Relaxed surfaces of LaBO3 (R-3c)

Miller indices refer to the conventional cell with roughly a = 5.2 Å, c = 17.6 Å. A slab's termination, or an adsorbate's site, needn't be the most stable one. Unless it was free, the lattice is the bulk crystal's, which may come from another functional.

A (10-14) slab (8 B, 8 La and 24 O atoms), relaxed in r2SCAN+rVV10 with the first 20 atoms held:
40
Lattice="5.1511 0 0 0 8.4738 0 0 0 26.8719" pbc="T T F"
O 1.887 1.281 10.997
O 3.264 5.518 10.997
La 0 0 11.847
B 2.576 2.118 11.847
O 3.953 2.118 11.847
La 0 4.237 11.847
O 1.198 6.355 11.847
B 2.576 6.355 11.847
O 1.887 2.956 12.697
O 3.264 7.193 12.697
O 0.689 0.175 14.175
O 4.462 4.412 14.175
B 0 1.013 15.025
O 3.773 1.013 15.025
La 2.576 3.131 15.025
B 0 5.25 15.025
O 1.378 5.25 15.025
La 2.576 7.368 15.025
O 0.689 1.85 15.875
O 4.462 6.087 15.875
O 1.14 2.561 8.065
O 4.011 6.797 8.065
O 3.904 2.897 8.494
O 1.247 7.134 8.494
La 2.514 0.812 8.72
B 0.088 3.186 8.666
La 2.637 5.049 8.72
B 5.063 7.422 8.666
O 4.753 0.043 9.5
O 0.399 4.28 9.5
O 2.974 3.088 17.371
O 2.177 7.325 17.371
La 0.062 2.319 18.152
B 2.663 4.183 18.206
La 5.089 6.556 18.152
B 2.488 8.42 18.206
O 3.823 0.234 18.378
O 1.328 4.471 18.378
O 1.435 0.571 18.806
O 3.716 4.808 18.806

A (10-17) slab (20 B, 20 La and 60 O atoms), relaxed in r2SCAN+rVV10 with the first 34 atoms held:
100
Lattice="10.3022 0 0 -2.5756 12.0322 0 0 0 26.9067" pbc="T T F"
O 1.198 6.584 11.775
B 2.576 6.584 11.775
O 6.349 6.584 11.775
B 7.727 6.584 11.775
O 1.887 1.466 12.295
O 7.038 1.466 12.295
La 0 4.541 12.335
La 5.151 4.541 12.335
O 3.264 7.617 12.374
O 8.416 7.617 12.374
B 2.576 2.498 12.894
O 3.953 2.498 12.894
B 7.727 2.498 12.894
O 9.105 2.498 12.894
O 0.689 9.411 13.414
O 5.84 9.411 13.414
La 0 0.455 13.453
La 5.151 0.455 13.453
O 1.887 3.53 13.492
O 7.038 3.53 13.492
O -1.378 10.444 14.013
B 0 10.444 14.013
O 3.773 10.444 14.013
B 5.151 10.444 14.013
O -0.689 5.325 14.533
O 4.462 5.325 14.533
La 2.576 8.4 14.572
La 7.727 8.4 14.572
O 0.689 11.476 14.611
O 5.84 11.476 14.611
B 0 6.357 15.132
O 1.378 6.357 15.132
B 5.151 6.357 15.132
O 6.529 6.357 15.132
O 3.936 5.922 7.953
O 1.365 5.743 8.08
O -1.013 5.568 8.18
La 2.44 7.774 8.232
B 0.107 6.23 8.45
O 6.271 6.144 8.506
B 5.028 6.601 8.482
O 1.19 2.035 8.879
O 0.206 7.504 9.033
O 4.638 7.854 9.014
O 6.439 1.949 9.11
La 2.819 4.152 9.126
La 7.633 4.468 9.133
O 4.014 1.907 9.32
B 5.249 2.467 9.515
B 0.226 2.763 9.533
O 9.191 2.478 9.55
O 2.167 9.385 10.036
O 5.254 3.74 10.094
O 6.502 10.273 10.096
La 2.337 0.484 10.206
La 7.92 0.552 10.217
O 0.722 3.853 10.245
O -1.354 10.315 10.207
B 7.692 10.789 10.471
B 2.514 10.522 10.76
O 3.833 10.847 10.949
O 10.21 0.001 11.133
O 3.251 5.564 11.12
O 8.368 5.496 11.216
La 0.036 8.603 11.167
La 5.119 8.637 11.164
O 1.518 11.295 11.332
O 1.058 1.647 15.575
La 2.54 4.339 15.74
La 7.759 4.305 15.742
O 4.51 7.446 15.691
O 5.243 0.908 15.773
O -0.675 7.377 15.787
O 9.045 2.094 15.958
B 0.062 2.42 16.146
B 5.186 2.152 16.436
La 2.815 0.425 16.701
La 7.533 0.357 16.69
O 3.93 2.626 16.7
O 1.854 9.089 16.662
O 6.375 2.668 16.811
O 7.623 9.201 16.813
O 0.408 3.556 16.871
B 2.35 10.178 17.374
O 3.686 10.463 17.356
B 7.629 10.475 17.391
O -1.438 11.035 17.587
La 5.245 8.473 17.774
La -0.244 8.79 17.78
O 6.438 10.993 17.797
O 8.24 5.087 17.893
O 2.369 5.437 17.874
O 1.386 10.906 18.028
B 7.85 6.34 18.425
O 6.607 6.798 18.401
B 2.468 6.712 18.457
La 0.136 5.167 18.675
O 3.588 7.374 18.726
O 1.211 7.199 18.827
O -1.36 7.019 18.954

A (0001) slab (12 B, 12 La and 36 O atoms), relaxed in r2SCAN+rVV10 with the first 38 atoms held:
60
Lattice="5.1511 0 0 0 8.922 0 0 0 33.7465" pbc="T T F"
B 0 0 12.347
O 3.773 0 12.347
O 0.689 1.193 12.347
O 3.264 3.268 12.347
O 1.198 4.461 12.347
B 2.576 4.461 12.347
O 3.264 5.654 12.347
O 0.689 7.729 12.347
La 0 2.974 13.855
La 2.576 7.435 13.855
O 1.887 0.294 15.364
B 2.576 1.487 15.364
O 3.953 1.487 15.364
O 1.887 2.68 15.364
O 4.462 4.755 15.364
B 0 5.948 15.364
O 1.378 5.948 15.364
O 4.462 7.141 15.364
La 0 0 16.873
La 2.576 4.461 16.873
O 0.689 1.781 18.382
B 0 2.974 18.382
O 3.773 2.974 18.382
O 0.689 4.167 18.382
O 3.264 6.242 18.382
O 1.198 7.435 18.382
B 2.576 7.435 18.382
O 3.264 8.628 18.382
La 2.576 1.487 19.891
La 0 5.948 19.891
B 0 0 21.4
O 1.378 0 21.4
O 4.462 1.193 21.4
O 1.887 3.268 21.4
B 2.576 4.461 21.4
O 3.953 4.461 21.4
O 1.887 5.654 21.4
O 4.462 7.729 21.4
La 0.294 8.651 8.403
O 3.973 1.389 8.834
O 1.061 1.962 8.962
O 1.551 6.368 9.072
B 4.922 2.39 9.171
O 3.874 7.118 9.244
B 2.514 7.264 9.411
O 4.524 3.514 9.794
O 2.033 8.498 9.799
La 2.594 1.633 10.836
La 5.094 5.632 10.753
La 2.557 7.289 22.91
La 0.057 3.29 22.993
O 3.118 0.424 23.947
O 0.627 5.408 23.953
B 2.637 1.658 24.335
O 1.277 1.804 24.502
B 0.23 6.531 24.575
O 3.6 2.554 24.674
O 4.091 6.96 24.784
O 1.178 7.533 24.912
La 4.857 0.271 25.343

A (10-14) slab (12 B, 12 La and 36 O atoms), relaxed in r2SCAN+rVV10 with the first 20 atoms held:
60
Lattice="5.1511 0 0 0 8.4738 0 0 0 33.2266" pbc="T T F"
O 0.689 0.175 14.175
O 4.462 4.412 14.175
B 0 1.013 15.025
O 3.773 1.013 15.025
La 2.576 3.131 15.025
B 0 5.25 15.025
O 1.378 5.25 15.025
La 2.576 7.368 15.025
O 0.689 1.85 15.875
O 4.462 6.087 15.875
O 3.264 3.307 17.352
O 1.887 7.543 17.352
La 0 2.026 18.202
O 1.198 4.144 18.202
B 2.576 4.144 18.202
La 0 6.263 18.202
B 2.576 8.381 18.202
O 3.953 8.381 18.202
O 1.887 0.745 19.052
O 3.264 4.982 19.052
O 1.23 2.549 8.401
O 3.921 6.786 8.401
O 3.925 2.656 8.519
O 1.226 6.893 8.519
B 0.041 3.081 8.816
B 5.11 7.318 8.816
La 2.549 0.575 8.856
La 2.602 4.812 8.856
O 5.009 0.029 9.583
O 0.142 4.265 9.583
O 2.337 0.992 11.158
O 2.814 5.229 11.158
La 5.126 0.375 11.928
La 0.025 4.612 11.928
B 2.577 2.114 11.964
B 2.574 6.35 11.964
O 3.872 2.496 12.154
O 1.279 6.733 12.154
O 1.531 2.7 12.64
O 3.62 6.937 12.64
O 4.106 2.457 20.587
O 1.045 6.694 20.587
O 1.297 2.661 21.073
O 3.855 6.898 21.073
La 2.6 0.545 21.299
B 0.002 3.043 21.262
La 2.551 4.782 21.299
B 5.149 7.28 21.262
O 4.913 4.165 22.068
O 0.238 8.401 22.068
O 2.718 0.891 23.643
O 2.433 5.128 23.643
La 0.026 0.345 24.371
B 2.616 2.076 24.411
La 5.125 4.582 24.371
B 2.535 6.313 24.411
O 1.35 2.501 24.708
O 3.801 6.738 24.708
O 3.806 2.608 24.825
O 1.345 6.845 24.825

A (10-17) slab (32 B, 32 La and 96 O atoms), relaxed in r2SCAN+rVV10 with the first 58 atoms held:
160
Lattice="10.3022 0 0 -2.5756 12.0322 0 0 0 33.6197" pbc="T T F"
O 1.887 3.53 13.492
O 7.038 3.53 13.492
O -1.378 10.444 14.013
B 0 10.444 14.013
O 3.773 10.444 14.013
B 5.151 10.444 14.013
O -0.689 5.325 14.533
O 4.462 5.325 14.533
La 2.576 8.4 14.572
La 7.727 8.4 14.572
O 0.689 11.476 14.611
O 5.84 11.476 14.611
B 0 6.357 15.132
O 1.378 6.357 15.132
B 5.151 6.357 15.132
O 6.529 6.357 15.132
O 0.689 1.238 15.652
O 5.84 1.238 15.652
La 2.576 4.314 15.691
La 7.727 4.314 15.691
O -0.689 7.389 15.73
O 4.462 7.389 15.73
B 0 2.271 16.25
O 3.773 2.271 16.25
B 5.151 2.271 16.25
O 8.924 2.271 16.25
La 2.576 0.227 16.81
La 7.727 0.227 16.81
O 0.689 3.303 16.849
O 5.84 3.303 16.849
O 1.887 9.184 16.771
O 7.038 9.184 16.771
O -1.198 10.216 17.369
B 2.576 10.216 17.369
O 3.953 10.216 17.369
B 7.727 10.216 17.369
O 3.264 5.097 17.89
O 8.416 5.097 17.89
La 0 8.173 17.929
La 5.151 8.173 17.929
O 1.887 11.249 17.968
O 7.038 11.249 17.968
O 1.198 6.13 18.488
B 2.576 6.13 18.488
O 6.349 6.13 18.488
B 7.727 6.13 18.488
O 1.887 1.011 19.008
O 7.038 1.011 19.008
La 0 4.087 19.048
La 5.151 4.087 19.048
O 3.264 7.162 19.087
O 8.416 7.162 19.087
B 2.576 2.043 19.607
O 3.953 2.043 19.607
B 7.727 2.043 19.607
O 9.105 2.043 19.607
O 0.689 8.957 20.127
O 5.84 8.957 20.127
O 4.097 5.854 7.948
O 6.484 6.055 8.305
La 2.665 7.687 8.338
O 1.399 5.693 8.368
B 5.235 6.522 8.423
O 1.275 2.061 8.749
O 4.903 7.745 9.033
B 0.349 6.291 9.056
O 0.43 7.681 9.074
O 6.596 2.091 9.156
La 2.957 4.079 9.191
La 7.714 4.438 9.261
O 4.191 1.893 9.501
B 5.389 2.543 9.609
O 9.361 2.619 9.623
B 0.431 2.674 9.648
O -0.588 5.605 9.729
O 5.359 3.845 10.114
O 2.542 9.223 10.234
O 6.547 10.411 10.183
La 8.036 0.666 10.311
O -1.306 10.398 10.278
La 2.367 0.632 10.375
B 7.759 10.908 10.526
O 1.135 3.313 10.673
B 2.6 10.5 10.792
O 3.265 5.64 10.973
O 3.821 11.073 11.005
O 0.012 0.151 11.142
La 0.106 8.702 11.22
La 5.057 8.8 11.184
O 1.451 11.111 11.232
O 7.779 5.206 11.517
B 2.706 6.586 11.813
B 7.685 6.538 11.908
O 1.347 6.718 11.932
O 6.418 7.042 12.005
La -0.062 4.748 12.225
O 7.131 1.44 12.347
O -1.531 7.268 12.32
La 5.287 4.825 12.365
O 3.55 7.406 12.528
O 2.243 1.293 12.628
B 7.769 2.534 12.923
O 9.145 2.574 12.887
O 4.089 2.719 12.884
B 2.719 2.557 12.992
La 5.097 0.476 13.372
O 5.873 9.461 13.385
La 0.032 0.577 13.538
O 0.676 9.378 13.464
La 7.694 11.909 20.082
O 1.854 3.026 20.234
O 7.051 3.109 20.156
La 2.63 12.011 20.248
B 5.008 9.929 20.628
O 3.638 9.768 20.736
O -1.418 9.913 20.733
B -0.042 9.953 20.697
O 5.484 11.194 20.991
O 4.176 5.08 21.092
O -1.045 5.219 21.299
La 2.44 7.662 21.255
O 0.596 11.047 21.273
La 7.788 7.739 21.394
O 1.309 5.445 21.615
O 6.379 5.769 21.687
B 0.042 5.949 21.712
B 5.021 5.901 21.807
O -0.053 7.281 22.102
O 6.276 1.376 22.387
La 2.67 3.687 22.436
La 7.621 3.785 22.4
O -0.012 0.304 22.478
O 3.905 1.413 22.615
O 4.461 6.847 22.647
B 5.126 1.986 22.827
O 6.592 9.174 22.947
B -0.032 1.579 23.094
La 5.359 11.855 23.245
O 9.033 2.089 23.341
La -0.309 11.821 23.309
O 1.18 2.076 23.437
O 5.185 3.264 23.386
O 2.368 8.642 23.505
O 8.314 6.882 23.89
B 7.296 9.813 23.971
O -1.635 9.868 23.997
B 2.337 9.944 24.01
O 3.536 10.594 24.119
La 0.013 8.049 24.358
La 4.77 8.408 24.429
O 7.297 4.806 24.546
O 1.131 10.396 24.463
O 2.823 4.742 24.587
B 7.378 6.196 24.564
O 6.452 10.426 24.871
B 2.492 5.965 25.197
La 5.062 4.799 25.282
O 1.243 6.432 25.315
O 6.328 6.794 25.252
O 3.629 6.633 25.671

A (10-11) slab (12 B, 12 La and 36 O atoms), relaxed in r2SCAN+rVV10 with the first 26 atoms held:
60
Lattice="5.1511 0 0 0 12.4319 0 0 0 28.7859" pbc="T T F"
La 0 0 12.227
O 1.887 1.535 12.151
La 2.576 6.216 12.227
O 4.462 7.751 12.151
O 0.689 4.681 12.303
O 3.264 10.897 12.303
B 2.576 1.821 13.31
O 3.953 1.821 13.31
B 0 8.037 13.31
O 1.378 8.037 13.31
O 3.264 5.177 14.317
O 0.689 11.393 14.317
La 0 3.642 14.393
La 2.576 9.858 14.393
O 1.887 2.106 14.469
O 4.462 8.322 14.469
O 1.198 5.462 15.476
B 2.576 5.462 15.476
B 0 11.678 15.476
O 3.773 11.678 15.476
O 4.462 2.602 16.483
O 1.887 8.818 16.483
La 2.576 1.067 16.559
O 3.264 5.748 16.634
La 0 7.283 16.559
O 0.689 11.964 16.634
O 4.843 11.805 8.01
O 1.725 8.993 8.35
La 2.48 11.208 8.268
O 3.839 7.877 8.416
B 2.596 8.031 8.9
B 0.013 0.293 8.973
O 1.335 0.739 9.048
O 4.236 0.707 9.926
La 0.063 8.639 10.017
La 2.609 2.53 10.126
O 2.169 7.383 10.077
O 3.487 10.308 10.08
O 0.539 3.561 10.169
O 1.304 10.758 10.898
B 2.657 10.632 11.115
B 5.109 4.2 11.212
O 3.721 4.333 11.265
O 1.43 2.95 17.521
B 0.042 3.083 17.574
B 2.494 9.083 17.671
O 3.847 8.957 17.888
O 4.612 3.722 18.617
La 2.542 4.753 18.66
O 1.664 9.407 18.706
O 2.982 12.332 18.709
La 5.088 11.076 18.769
O 0.916 6.576 18.86
O 3.816 6.544 19.738
B 5.138 6.99 19.813
B 2.555 11.684 19.886
O 3.426 10.722 20.436
O 1.312 11.838 20.37
La 2.671 8.507 20.518
O 0.308 7.91 20.776

A (10-10) slab (14 B, 14 La and 42 O atoms), relaxed in r2SCAN+rVV10 with the first 30 atoms held:
70
Lattice="5.1511 0 0 0 18.1065 0 0 0 25.1494" pbc="T T F"
O 1.887 7.544 10.794
O 3.264 16.598 10.794
La 0 0 11.088
B 0 4.527 11.088
O 3.773 4.527 11.088
La 0 9.053 11.088
B 0 13.58 11.088
O 1.378 13.58 11.088
O 1.887 1.509 11.381
O 3.264 10.562 11.381
O 0.689 4.527 12.281
O 4.462 13.58 12.281
B 2.576 1.509 12.575
O 3.953 1.509 12.575
La 2.576 6.035 12.575
O 1.198 10.562 12.575
B 2.576 10.562 12.575
La 2.576 15.089 12.575
O 4.462 7.544 12.868
O 0.689 16.598 12.868
O 1.887 1.509 13.768
O 3.264 10.562 13.768
La 0 3.018 14.062
B 0 7.544 14.062
O 1.378 7.544 14.062
La 0 12.071 14.062
B 0 16.598 14.062
O 3.773 16.598 14.062
O 3.264 4.527 14.355
O 1.887 13.58 14.355
O 1.135 2.848 7.772
O 4.016 11.901 7.772
O 4.098 3.721 8.008
O 1.054 12.774 8.008
B 5.054 2.724 8.301
La 5.023 5.836 8.268
B 0.097 11.778 8.301
La 0.129 14.889 8.268
O 2.082 6.667 8.509
O 3.07 15.72 8.509
O 4.722 1.775 9.279
O 0.429 10.828 9.279
La 2.507 2.952 9.585
B 2.611 7.235 9.634
La 2.644 12.005 9.585
B 2.54 16.288 9.634
O 3.996 7.448 9.664
O 1.155 16.501 9.664
O 0.758 4.645 9.963
O 4.393 13.699 9.963
O 4.393 7.426 15.187
O 0.758 16.479 15.187
O 1.155 4.623 15.485
B 2.54 4.836 15.516
O 3.996 13.676 15.485
B 2.611 13.889 15.516
La 2.507 0.066 15.564
La 2.644 9.119 15.564
O 4.722 1.243 15.87
O 0.429 10.296 15.87
O 3.07 5.404 16.64
O 2.082 14.457 16.64
B 5.054 0.293 16.849
B 0.097 9.346 16.849
La 0.129 6.235 16.881
La 5.023 15.288 16.881
O 1.054 8.35 17.142
O 4.098 17.404 17.142
O 1.135 0.17 17.378
O 4.016 9.223 17.378

A (01-18) slab (12 B, 12 La and 36 O atoms), relaxed in r2SCAN+rVV10 with the first 20 atoms held:
60
Lattice="5.1511 0 0 0 13.3395 0 0 0 26.8118" pbc="T T F"
O 0.689 5.922 11.857
O 4.462 12.591 11.857
La 0 1.523 12.397
B 0 4.857 12.397
O 3.773 4.857 12.397
La 0 8.192 12.397
B 0 11.527 12.397
O 1.378 11.527 12.397
O 0.689 3.793 12.937
O 4.462 10.463 12.937
O 3.264 1.943 13.875
O 1.887 8.613 13.875
O 1.198 0.879 14.415
B 2.576 0.879 14.415
La 2.576 4.214 14.415
B 2.576 7.549 14.415
O 3.953 7.549 14.415
La 2.576 10.884 14.415
O 1.887 6.485 14.955
O 3.264 13.155 14.955
O 3.972 4.793 8.514
O 1.062 5.391 8.496
B 4.915 5.847 8.472
O 1.18 11.463 8.514
O 4.089 12.061 8.496
B 0.236 12.517 8.472
O 0.639 0.483 8.552
La 0.257 2.924 8.617
O 4.512 7.152 8.552
La 4.894 9.594 8.617
O 1.818 3.233 10.198
O 3.333 9.903 10.198
La 2.59 5.626 10.311
La 2.562 12.296 10.311
O 4.021 2.356 10.355
O 1.13 9.025 10.355
B 2.671 2.238 10.615
B 2.48 8.908 10.615
O 2.19 1.14 11.254
O 2.961 7.809 11.254
O 4.765 4.597 15.558
O 0.386 11.267 15.558
B 0.095 3.499 16.196
B 5.056 10.169 16.196
La 0.014 0.111 16.501
O 1.446 3.381 16.457
La 5.137 6.78 16.501
O 3.706 10.051 16.457
O 4.394 2.503 16.613
O 0.757 9.173 16.613
La 2.832 2.813 18.194
La 2.319 9.482 18.194
O 3.638 0.346 18.316
O 1.396 0.943 18.297
O 3.215 5.254 18.26
B 2.811 6.559 18.339
O 1.514 7.015 18.316
O 3.755 7.613 18.297
O 1.936 11.924 18.26
B 2.34 13.229 18.339

A (10-11) slab (20 B, 20 La and 60 O atoms), relaxed in r2SCAN+rVV10 with the first 38 atoms held:
100
Lattice="5.1511 0 0 0 12.4319 0 0 0 37.4489" pbc="T T F"
O 1.887 2.106 14.469
O 4.462 8.322 14.469
O 1.198 5.462 15.476
B 2.576 5.462 15.476
B 0 11.678 15.476
O 3.773 11.678 15.476
O 4.462 2.602 16.483
O 1.887 8.818 16.483
La 2.576 1.067 16.559
O 3.264 5.748 16.634
La 0 7.283 16.559
O 0.689 11.964 16.634
B 0 2.888 17.642
O 1.378 2.888 17.642
B 2.576 9.104 17.642
O 3.953 9.104 17.642
O 3.264 0.028 18.649
O 0.689 6.244 18.649
La 2.576 4.709 18.724
La 0 10.925 18.724
O 4.462 3.173 18.8
O 1.887 9.389 18.8
O 1.198 0.314 19.807
B 2.576 0.314 19.807
B 0 6.53 19.807
O 3.773 6.53 19.807
O 1.887 3.67 20.814
O 4.462 9.886 20.814
La 0 2.134 20.89
La 2.576 8.35 20.89
O 3.264 0.599 20.966
O 0.689 6.815 20.966
B 2.576 3.955 21.973
O 3.953 3.955 21.973
B 0 10.171 21.973
O 1.378 10.171 21.973
O 0.689 1.095 22.98
O 3.264 7.311 22.98
O 4.828 11.796 8.081
O 3.91 7.961 8.469
O 1.789 9.057 8.5
La 2.487 11.294 8.571
B 2.67 8.081 8.966
B 5.014 0.3 9.056
O 1.143 0.689 9.412
O 3.929 0.71 9.834
O 0.274 3.438 9.987
O 2.266 7.37 10.118
La 0.116 8.576 10.125
La 2.466 2.622 10.296
O 3.724 10.399 10.469
O 1.415 10.633 10.934
B 5.098 4.085 11.132
O 3.773 4.356 11.429
B 2.72 10.678 11.359
O 0.918 4.382 12.094
La 0.007 12.322 12.076
O 1.796 1.472 12.193
La 2.505 6.218 12.228
O 4.634 7.43 12.228
O 3.073 11.15 12.585
O 3.925 1.75 13.221
B 2.55 1.761 13.317
B 0.057 7.957 13.367
O 1.43 8.1 13.37
La 5.111 3.616 14.301
O 3.275 5.182 14.321
O 0.655 11.421 14.29
La 2.567 9.894 14.509
La 2.584 11.956 22.94
O 1.876 4.235 23.128
La 0.041 5.802 23.148
O 4.496 10.429 23.159
O 3.721 1.317 24.079
B 5.095 1.461 24.082
B 2.601 7.656 24.132
O 1.226 7.668 24.227
O 2.079 10.699 24.864
O 0.517 1.988 25.221
La 2.646 3.199 25.221
O 3.355 7.946 25.256
O 4.233 5.035 25.355
La 5.145 9.527 25.373
O 1.378 5.061 26.019
B 2.431 11.172 26.089
B 0.054 5.332 26.317
O 3.736 11.216 26.515
O 1.427 11.45 26.98
La 2.685 6.796 27.153
La 5.036 0.842 27.323
O 2.885 2.047 27.33
O 4.878 5.979 27.462
O 1.222 8.707 27.614
O 4.009 8.729 28.037
B 0.137 9.118 28.393
B 2.481 1.337 28.483
O 3.362 0.361 28.949
La 2.664 10.555 28.878
O 1.242 1.457 28.98
O 0.323 10.054 29.368

A (10-10) slab (22 B, 22 La and 66 O atoms), relaxed in r2SCAN+rVV10 with the first 46 atoms held:
110
Lattice="5.1511 0 0 0 18.1065 0 0 0 31.0974" pbc="T T F"
B 2.576 1.509 12.575
O 3.953 1.509 12.575
La 2.576 6.035 12.575
O 1.198 10.562 12.575
B 2.576 10.562 12.575
La 2.576 15.089 12.575
O 4.462 7.544 12.868
O 0.689 16.598 12.868
O 1.887 1.509 13.768
O 3.264 10.562 13.768
La 0 3.018 14.062
B 0 7.544 14.062
O 1.378 7.544 14.062
La 0 12.071 14.062
B 0 16.598 14.062
O 3.773 16.598 14.062
O 3.264 4.527 14.355
O 1.887 13.58 14.355
O 4.462 7.544 15.255
O 0.689 16.598 15.255
La 2.576 0 15.549
O 1.198 4.527 15.549
B 2.576 4.527 15.549
La 2.576 9.053 15.549
B 2.576 13.58 15.549
O 3.953 13.58 15.549
O 4.462 1.509 15.842
O 0.689 10.562 15.842
O 3.264 4.527 16.742
O 1.887 13.58 16.742
B 0 1.509 17.036
O 1.378 1.509 17.036
La 0 6.035 17.036
B 0 10.562 17.036
O 3.773 10.562 17.036
La 0 15.089 17.036
O 1.887 7.544 17.329
O 3.264 16.598 17.329
O 4.462 1.509 18.229
O 0.689 10.562 18.229
La 2.576 3.018 18.523
B 2.576 7.544 18.523
O 3.953 7.544 18.523
La 2.576 12.071 18.523
O 1.198 16.598 18.523
B 2.576 16.598 18.523
O 1.337 2.582 7.896
O 3.814 11.635 7.896
O 4.395 3.691 8.104
O 0.757 12.744 8.104
B 0.078 2.596 8.357
O 2.377 6.274 8.433
B 5.073 11.649 8.357
O 2.774 15.327 8.433
La 0.028 5.811 8.623
La 5.123 14.864 8.623
O 4.746 1.645 9.273
O 0.405 10.698 9.273
B 2.642 7.099 9.492
B 2.509 16.152 9.492
La 2.706 2.966 9.608
La 2.445 12.019 9.608
O 3.935 7.568 9.658
O 1.216 16.621 9.658
O 1.085 4.573 10.368
O 4.066 13.626 10.368
O 1.681 7.381 10.457
O 3.47 16.434 10.457
O 3.944 4.81 10.884
O 1.208 13.863 10.884
La 5.115 0.031 11.011
La 0.036 9.084 11.011
B 0.095 4.688 11.3
B 5.056 13.742 11.3
O 1.908 1.454 11.375
O 3.244 10.507 11.375
O 0.458 4.79 12.611
O 4.693 13.843 12.611
O 0.458 4.264 18.486
O 4.693 13.317 18.486
O 1.908 7.6 19.722
O 3.244 16.653 19.722
B 0.095 4.365 19.798
B 5.056 13.418 19.798
La 5.115 9.023 20.086
La 0.036 18.076 20.086
O 3.944 4.243 20.214
O 1.208 13.296 20.214
O 1.681 1.672 20.64
O 3.47 10.725 20.64
O 1.085 4.48 20.729
O 4.066 13.534 20.729
O 3.935 1.486 21.439
O 1.216 10.539 21.439
La 2.706 6.087 21.489
La 2.445 15.14 21.489
B 2.642 1.954 21.606
B 2.509 11.007 21.606
O 4.746 7.408 21.825
O 0.405 16.461 21.825
La 0.028 3.242 22.475
La 5.123 12.296 22.475
O 2.377 2.779 22.664
B 0.078 6.457 22.74
O 2.774 11.832 22.664
B 5.073 15.511 22.74
O 4.395 5.362 22.994
O 0.757 14.416 22.994
O 1.337 6.471 23.202
O 3.814 15.524 23.202

A (01-18) slab (18 B, 18 La and 54 O atoms), relaxed in r2SCAN+rVV10 with the first 30 atoms held:
90
Lattice="5.1511 0 0 0 13.3395 0 0 0 32.8669" pbc="T T F"
O 3.264 1.943 13.875
O 1.887 8.613 13.875
O 1.198 0.879 14.415
B 2.576 0.879 14.415
La 2.576 4.214 14.415
B 2.576 7.549 14.415
O 3.953 7.549 14.415
La 2.576 10.884 14.415
O 1.887 6.485 14.955
O 3.264 13.155 14.955
O 4.462 4.635 15.894
O 0.689 11.305 15.894
La 0 0.236 16.433
B 0 3.571 16.433
O 1.378 3.571 16.433
La 0 6.906 16.433
B 0 10.24 16.433
O 3.773 10.24 16.433
O 4.462 2.507 16.973
O 0.689 9.176 16.973
O 1.887 0.657 17.912
O 3.264 7.326 17.912
La 2.576 2.927 18.452
O 1.198 6.262 18.452
B 2.576 6.262 18.452
La 2.576 9.597 18.452
B 2.576 12.932 18.452
O 3.953 12.932 18.452
O 3.264 5.198 18.992
O 1.887 11.868 18.992
O 1.025 5.338 8.428
O 4.126 12.007 8.428
O 3.945 4.711 8.539
B 4.873 5.777 8.467
O 1.207 11.381 8.539
B 0.278 12.447 8.467
O 0.705 0.405 8.579
La 0.27 2.876 8.639
O 4.446 7.074 8.579
La 4.882 9.545 8.639
O 1.827 3.213 10.223
O 3.324 9.883 10.223
La 2.54 5.657 10.255
La 2.611 12.326 10.255
O 4.02 2.268 10.351
O 1.131 8.937 10.351
B 2.672 2.214 10.648
B 2.48 8.884 10.648
O 2.189 1.135 11.325
O 2.962 7.805 11.325
O 0.517 5.857 11.688
O 4.634 12.527 11.688
O 3.632 4.783 12.297
B 5.016 4.816 12.33
B 0.135 11.486 12.33
O 1.519 11.453 12.297
La 5.136 1.494 12.433
La 0.015 8.163 12.433
O 0.553 3.828 13.006
O 4.598 10.497 13.006
O 0.553 3.314 19.861
O 4.598 9.983 19.861
La 5.136 5.648 20.434
La 0.015 12.317 20.434
B 5.016 2.326 20.537
B 0.135 8.995 20.537
O 3.632 2.359 20.57
O 1.519 9.028 20.57
O 0.517 1.284 21.179
O 4.634 7.954 21.179
O 2.189 6.006 21.542
O 2.962 12.676 21.542
B 2.672 4.928 22.219
B 2.48 11.597 22.219
O 4.02 4.874 22.516
O 1.131 11.544 22.516
La 2.54 1.485 22.612
O 1.827 3.928 22.644
La 2.611 8.154 22.612
O 3.324 10.598 22.644
La 0.27 4.266 24.228
La 4.882 10.935 24.228
O 4.446 0.067 24.288
O 3.945 2.43 24.328
O 0.705 6.737 24.288
O 1.207 9.1 24.328
B 4.873 1.365 24.4
O 1.025 1.804 24.439
B 0.278 8.034 24.4
O 4.126 8.473 24.439
